Relaxed structures from a DFT study of Cu on Zn's site at the I1 stacking fault on (0001) in ZnO (P63mc)

They can include metastable forms and reference structures, such as a clean host or a free molecule. Learned potentials proposed many of the starting structures, and made any amorphous part.

A guest at one site (CuO108Zn107, charge -1, net moment 0.3 μB), relaxed in r2SCAN:
216
Lattice="9.7068 -5.6042 0 0 11.2085 0 -1.6178 0.934 23.4646" pbc="T T T"
O 8.089 -2.803 1.973
O 3.236 -0.011 1.98
O 6.473 -0.002 1.973
O 1.613 2.804 1.974
O 4.861 2.804 1.976
O 8.091 2.801 1.974
O 0 5.603 1.973
O 3.236 5.604 1.973
O 6.473 5.604 1.974
O 1.618 8.403 1.975
O 4.855 8.403 1.975
O -0.001 11.206 1.973
Zn 6.473 -3.738 2.597
Zn 4.855 -0.937 2.597
Zn 8.09 -0.936 2.596
Zn 0.001 1.867 2.594
Zn 3.236 1.866 2.577
Zn 6.472 1.866 2.595
Zn 1.619 4.668 2.594
Zn 4.854 4.669 2.595
Zn 8.089 4.668 2.596
Zn 0 7.47 2.597
Zn 3.236 7.471 2.597
Zn 1.617 10.272 2.596
O 4.855 -0.936 4.578
O 8.09 -0.936 4.576
O -0.001 1.866 4.576
O 3.236 1.867 4.566
O 6.473 1.866 4.576
O 1.618 4.67 4.576
O 4.854 4.67 4.576
O 8.089 4.669 4.576
O 0 7.471 4.577
O 3.236 7.471 4.577
O 6.472 7.471 4.577
O 1.616 10.272 4.578
Zn 8.09 -2.803 5.202
Zn 3.236 0.001 5.196
Zn 6.472 -0.001 5.202
Zn 1.62 2.799 5.196
Zn 4.852 2.8 5.196
Zn 8.089 2.801 5.203
Zn 0 5.602 5.202
Zn 3.236 5.603 5.202
Zn 6.471 5.603 5.203
Zn 1.618 8.405 5.203
Zn 4.854 8.405 5.203
Zn 0 11.207 5.202
O 8.089 -2.803 7.181
O 0 -0.001 7.181
O 3.236 -0.001 7.176
O 6.471 -0.001 7.181
O 1.618 2.801 7.176
O 4.853 2.801 7.176
O 8.089 2.802 7.181
O 0 5.604 7.181
O 3.236 5.604 7.18
O 6.471 5.603 7.181
O 1.618 8.405 7.181
O 4.853 8.405 7.181
Zn 6.471 -3.737 7.81
Zn 1.619 -0.934 7.808
Zn 4.853 -0.934 7.808
Zn 8.089 -0.935 7.81
Zn 0.001 1.868 7.808
Zn 3.236 1.867 7.806
Zn 6.47 1.868 7.808
Zn 1.618 4.668 7.808
Zn 4.853 4.668 7.808
Zn 8.089 4.669 7.81
Zn 0 7.472 7.81
Zn 3.236 7.471 7.81
O 1.617 -0.934 9.784
O 4.853 -0.935 9.785
O 8.089 -0.935 9.786
O -0.001 1.868 9.784
O 3.235 1.867 9.783
O 6.471 1.867 9.785
O 1.617 4.67 9.784
O 4.852 4.669 9.784
O 8.088 4.67 9.786
O -0.001 7.473 9.786
O 3.235 7.473 9.786
O 6.47 7.471 9.786
Zn 4.853 -2.802 10.42
Zn 8.088 -2.803 10.419
Zn -0.001 -0.001 10.418
Zn 3.235 0 10.418
Zn 6.471 0 10.419
Zn 1.617 2.801 10.416
Zn 4.853 2.801 10.418
Zn 8.088 2.802 10.42
Zn 0 5.604 10.418
Zn 3.235 5.604 10.418
Zn 6.469 5.603 10.419
Zn 1.617 8.407 10.419
O 4.852 -2.801 12.4
O 8.087 -2.802 12.399
O 3.236 0 12.398
O 6.471 0 12.399
O 1.617 2.802 12.396
O 4.854 2.802 12.398
O 8.088 2.803 12.4
O -0.001 5.606 12.398
O 3.235 5.606 12.398
O 6.469 5.604 12.399
O 1.617 8.409 12.399
O -0.002 11.208 12.398
Zn 3.235 -1.867 13.036
Zn 6.47 -1.867 13.035
Zn 1.617 0.934 13.029
Zn 4.853 0.934 13.034
Zn 8.088 0.935 13.035
Zn -0.001 3.737 13.029
Zn 3.236 3.737 13.029
Zn 6.47 3.737 13.036
Zn 1.617 6.54 13.032
Zn 4.853 6.539 13.035
Zn 8.087 6.538 13.033
Zn -0.001 9.341 13.036
O 3.235 -1.867 15.01
O 6.469 -1.866 15.009
O 1.617 0.933 15.002
O 4.853 0.935 15.007
O 8.087 0.936 15.008
O -0.002 3.738 15.001
O 3.236 3.738 15.001
O 6.471 3.738 15.009
O 1.617 6.542 15.005
O 4.854 6.54 15.009
O 8.087 6.538 15.006
O -0.001 9.341 15.01
Zn 4.853 -2.801 15.648
Zn 8.089 -2.801 15.641
Zn 0 0.002 15.644
Zn 3.234 0.003 15.644
Zn 6.47 0.001 15.648
Zn 1.618 2.803 15.634
Zn 4.851 2.804 15.644
Zn 8.088 2.803 15.648
Zn 0 5.605 15.64
Zn 3.234 5.605 15.642
Zn 6.47 5.605 15.648
Zn 1.617 8.408 15.647
O 4.852 -2.8 17.621
O 8.088 -2.804 17.61
O -0.004 0.003 17.613
O 3.236 0.004 17.614
O 6.472 0 17.621
O 1.617 2.802 17.599
O 4.851 2.801 17.613
O 8.087 2.804 17.621
O 0.002 5.609 17.609
O 3.231 5.609 17.61
O 6.467 5.604 17.621
O 1.617 8.412 17.621
Zn 8.088 -4.668 18.252
Zn 3.235 -1.86 18.257
Zn 6.476 -1.87 18.256
Zn 1.616 0.946 18.266
Zn 4.852 0.936 18.253
Zn 8.094 0.932 18.256
Zn 0.007 3.734 18.259
Zn 3.225 3.735 18.264
Zn 6.464 3.734 18.257
Zn 1.617 6.54 18.252
Zn 4.846 6.537 18.256
Zn -0.002 9.348 18.256
O 3.241 -1.87 20.231
O 6.467 -1.87 20.23
O 1.613 0.873 20.213
O 4.86 0.931 20.228
O 8.089 0.94 20.23
O 6.474 3.733 20.231
O -0.044 3.766 20.201
O 3.279 3.772 20.208
O 4.853 6.547 20.23
O 8.078 6.535 20.228
O 1.617 6.552 20.227
O -0.008 9.337 20.23
Zn 8.109 -2.8 20.848
Zn 0.009 5.592 20.848
Zn 4.855 -2.8 20.857
Zn -0.002 0.009 20.854
Zn 3.231 0.012 20.854
Zn 6.478 -0.003 20.85
Cu 1.623 2.777 20.912
Zn 4.833 2.805 20.85
Zn 8.086 2.801 20.857
Zn 3.226 5.598 20.851
Zn 6.461 5.601 20.851
Zn 1.617 8.418 20.852
O 4.855 -2.804 22.839
O 8.086 -2.803 22.834
O 3.24 -0.008 22.838
O 6.471 -0.001 22.834
O 4.86 2.801 22.835
O 8.089 2.8 22.839
O -0.001 5.606 22.834
O 3.238 5.608 22.836
O 6.472 5.603 22.834
O 1.618 8.405 22.835
O -0.004 11.201 22.839
O 1.623 2.793 22.903
Zn 0.005 3.732 23.444
Zn 3.237 3.734 23.448
Zn 6.473 -1.868 23.455
Zn -1.616 0.935 23.454
Zn 1.618 0.927 23.453
Zn 4.852 0.935 23.454
Zn 6.472 3.736 23.456
Zn -1.617 6.535 23.455
Zn 1.618 6.534 23.454
Zn 4.855 6.536 23.456
Zn 0 9.337 23.458
Zn 3.236 9.337 23.457

A guest at one site (CuO108Zn107, charge -1, net moment 0.3 μB), relaxed in r2SCAN:
216
Lattice="9.7068 -5.6042 0 0 11.2085 0 -1.6178 0.934 23.4646" pbc="T T T"
Zn 6.472 0.002 -0.002
Zn 3.233 5.604 -0.002
Cu 0.018 11.193 0.052
O 8.087 -2.801 1.975
O 3.243 -0.001 1.98
O 6.473 -0.002 1.98
O 1.62 2.804 1.975
O 4.853 2.801 1.975
O 8.086 2.796 1.976
O 0 5.603 1.975
O 3.236 5.602 1.98
O 6.466 5.604 1.977
O 1.621 8.398 1.979
O 4.854 8.405 1.976
O 0.005 11.199 2.041
Zn 6.474 -3.738 2.595
Zn 4.856 -0.937 2.599
Zn 8.091 -0.937 2.596
Zn 0.001 1.861 2.585
Zn 3.233 1.867 2.595
Zn 6.471 1.867 2.597
Zn 1.617 4.668 2.596
Zn 4.854 4.668 2.598
Zn 8.09 4.668 2.589
Zn -0.001 7.473 2.595
Zn 3.238 7.47 2.599
Zn 1.623 10.27 2.594
O 4.856 -0.936 4.581
O 8.089 -0.935 4.579
O 0 1.872 4.579
O 3.237 1.867 4.578
O 6.471 1.865 4.579
O 1.618 4.669 4.579
O 4.853 4.668 4.58
O 8.083 4.665 4.581
O 0 7.469 4.579
O 3.238 7.469 4.581
O 6.471 7.472 4.578
O 1.626 10.268 4.585
Zn 8.09 -2.805 5.2
Zn 3.237 -0.001 5.203
Zn 6.473 -0.002 5.203
Zn 1.617 2.8 5.2
Zn 4.854 2.801 5.203
Zn 8.089 2.8 5.201
Zn 0 5.602 5.202
Zn 3.236 5.602 5.203
Zn 6.472 5.603 5.201
Zn 1.618 8.403 5.203
Zn 4.854 8.405 5.203
Zn 0.001 11.206 5.184
O 8.088 -2.803 7.182
O 3.238 0 7.183
O 6.472 -0.001 7.183
O 1.619 2.801 7.182
O 4.854 2.801 7.182
O 8.089 2.799 7.182
O 0 5.603 7.182
O 3.236 5.603 7.183
O 6.47 5.604 7.182
O 1.618 8.403 7.183
O 4.853 8.405 7.183
O 0 11.207 7.172
Zn 6.472 -3.737 7.809
Zn 4.854 -0.935 7.809
Zn 8.09 -0.936 7.809
Zn 0 1.864 7.803
Zn 3.236 1.867 7.809
Zn 6.471 1.867 7.809
Zn 1.618 4.668 7.809
Zn 4.854 4.669 7.809
Zn 8.091 4.67 7.802
Zn 0 7.471 7.809
Zn 3.236 7.471 7.809
Zn 1.616 10.274 7.802
O 6.471 -3.737 9.787
O 4.853 -0.935 9.787
O 8.089 -0.935 9.787
O 0 1.867 9.782
O 3.235 1.867 9.787
O 6.471 1.867 9.787
O 1.617 4.669 9.787
O 4.853 4.669 9.787
O 8.089 4.67 9.782
O 0 7.471 9.787
O 3.236 7.471 9.787
O 1.617 10.274 9.782
Zn 8.09 -2.803 10.416
Zn 3.234 -0.001 10.415
Zn 6.471 -0.001 10.418
Zn 1.616 2.801 10.416
Zn 4.853 2.801 10.418
Zn 8.089 2.802 10.416
Zn 0 5.604 10.418
Zn 3.235 5.603 10.418
Zn 6.472 5.603 10.415
Zn 1.618 8.406 10.416
Zn 4.853 8.405 10.418
Zn 0 11.207 10.414
O 4.853 -2.802 12.4
O 8.089 -2.802 12.398
O 0 0 12.396
O 3.235 0 12.398
O 6.471 0 12.399
O 1.617 2.802 12.398
O 4.853 2.802 12.399
O 8.089 2.802 12.398
O 0 5.605 12.399
O 3.235 5.604 12.399
O 6.471 5.604 12.398
O 1.618 8.406 12.398
Zn 8.089 -4.671 13.028
Zn 3.235 -1.868 13.031
Zn 6.471 -1.868 13.03
Zn 1.618 0.934 13.029
Zn 4.852 0.934 13.031
Zn 8.089 0.935 13.031
Zn 0 3.737 13.03
Zn 3.235 3.736 13.031
Zn 6.471 3.735 13.03
Zn 1.617 6.539 13.031
Zn 4.853 6.538 13.03
Zn 0 9.34 13.029
O 8.089 -4.67 15.003
O 3.234 -1.867 15.006
O 6.47 -1.866 15.006
O 1.619 0.935 15.005
O 4.853 0.935 15.007
O 8.089 0.934 15.006
O 0.001 3.738 15.006
O 3.236 3.737 15.006
O 6.471 3.735 15.006
O 1.617 6.539 15.007
O 4.852 6.539 15.005
O 0 9.34 15.005
Zn 4.852 -2.801 15.638
Zn 8.089 -2.801 15.635
Zn 0 0 15.635
Zn 3.235 0.001 15.642
Zn 6.471 0.001 15.641
Zn 1.618 2.803 15.639
Zn 4.853 2.803 15.641
Zn 8.089 2.802 15.64
Zn 0 5.605 15.641
Zn 3.235 5.605 15.641
Zn 6.47 5.605 15.635
Zn 1.617 8.407 15.642
O 4.85 -2.8 17.611
O 8.088 -2.8 17.608
O 0.001 0 17.608
O 3.235 0.001 17.616
O 6.47 0.003 17.614
O 1.618 2.803 17.613
O 4.852 2.803 17.615
O 8.088 2.802 17.614
O -0.001 5.606 17.615
O 3.233 5.605 17.615
O 6.469 5.605 17.608
O 1.617 8.407 17.616
Zn 8.088 -4.67 18.241
Zn 6.47 -1.868 18.246
Zn 1.615 0.935 18.25
Zn -0.002 3.736 18.247
Zn 6.471 3.739 18.249
Zn 4.853 6.54 18.247
Zn 3.234 -1.867 18.253
Zn 4.852 0.935 18.254
Zn 8.088 0.935 18.253
Zn 3.235 3.737 18.253
Zn 1.616 6.539 18.254
Zn -0.002 9.343 18.25
O 8.089 -4.67 20.206
O 3.23 -1.864 20.226
O 6.465 -1.868 20.215
O 1.616 0.938 20.219
O 4.852 0.936 20.226
O 8.088 0.933 20.227
O 0.002 3.736 20.216
O 3.238 3.739 20.227
O 6.473 3.737 20.218
O 1.616 6.54 20.226
O 4.851 6.544 20.216
O -0.004 9.342 20.22
Zn 4.852 -2.8 20.858
Zn 8.086 -2.81 20.865
Zn -0.01 0.007 20.872
Zn 3.23 0.005 20.862
Zn 6.47 -0.005 20.861
Zn 1.616 2.804 20.858
Zn 4.858 2.807 20.862
Zn 8.087 2.804 20.859
Zn -0.001 5.599 20.862
Zn 3.24 5.61 20.861
Zn 6.477 5.613 20.87
Zn 1.611 8.41 20.862
O 4.841 -2.795 22.832
O 8.084 -2.748 22.807
O 0.054 -0.027 22.82
O 3.242 0.005 22.836
O 6.465 0.003 22.835
O 1.625 2.809 22.833
O 4.854 2.798 22.836
O 8.087 2.795 22.834
O 0.003 5.607 22.836
O 3.227 5.609 22.835
O 6.418 5.584 22.814
O 1.616 8.401 22.836
Zn 3.226 -1.862 23.458
Zn 6.476 -1.881 23.454
Zn 1.61 0.94 23.46
Zn 8.088 0.926 23.456
Zn -0.012 3.72 23.454
Zn 3.243 3.742 23.457
Zn 6.478 3.754 23.456
Zn 4.862 6.543 23.457
Zn -0.009 9.35 23.46
